Relaxed surfaces of ClZnS2HgH (P21/m)

Miller indices refer to the conventional cell with roughly a = 3.9 Å, b = 4.0 Å, c = 15.9 Å, beta = 90.9°. A slab's termination, or an adsorbate's site, needn't be the most stable one. Unless it was free, the lattice is the bulk crystal's, which may come from another functional.

A (001) slab (2 Cl, 2 H, 2 Hg, 4 S and 2 Zn atoms), relaxed in r2SCAN+D3(BJ):
12
Lattice="3.8919 0 0 0 3.9171 0 0 0 28.4181" pbc="T T F"
Cl 0.975 2.938 7.05
Zn 2.915 2.938 8.315
S 2.978 0.979 9.566
Hg 1.113 0.979 11.203
S 0.701 2.938 12.794
H 1.936 2.938 13.331
H 1.037 0.979 15.087
S 2.273 0.979 15.624
Hg 1.86 2.938 17.216
S 3.887 2.938 18.852
Zn 0.059 0.979 20.103
Cl 1.999 0.979 21.368

A (001) slab (2 Cl, 2 H, 2 Hg, 4 S and 2 Zn atoms), relaxed in r2SCAN+D3(BJ):
12
Lattice="3.8919 0 0 0 3.9171 0 0 0 28.9569" pbc="T T F"
H 1.053 0.979 7.04
S 2.282 0.979 7.588
Hg 1.864 2.938 9.184
S 3.891 2.938 10.824
Zn 0.063 0.979 12.074
Cl 2.003 0.979 13.322
Cl 0.052 2.938 15.635
Zn 1.992 2.938 16.883
S 2.056 0.979 18.133
Hg 0.19 0.979 19.773
S 3.664 2.938 21.369
H 1.002 2.938 21.917

A (001) slab (4 Cl, 4 H, 4 Hg, 8 S and 4 Zn atoms), relaxed in r2SCAN+D3(BJ) with the first 14 atoms held:
24
Lattice="3.8919 0 0 0 3.9171 0 0 0 44.9984" pbc="T T F"
H 1.934 2.938 13.327
H 1.039 0.979 15.091
S 2.276 0.979 15.625
Hg 1.865 2.938 17.215
S 3.891 2.938 18.851
Zn 0.062 0.979 20.099
Cl 2.002 0.979 21.348
Cl 0.053 2.938 23.65
Zn 1.993 2.938 24.899
S 2.056 0.979 26.147
Hg 0.19 0.979 27.783
S 3.671 2.938 29.373
H 1.015 2.938 29.908
H 0.121 0.979 31.671
Cl 0.97 2.938 7.047
Zn 2.909 2.938 8.314
S 2.974 0.979 9.562
Hg 1.112 0.979 11.202
S 0.698 2.938 12.79
S 1.357 0.979 32.208
Hg 0.943 2.938 33.797
S 2.972 2.938 35.436
Zn 3.038 0.979 36.685
Cl 1.085 0.979 37.951
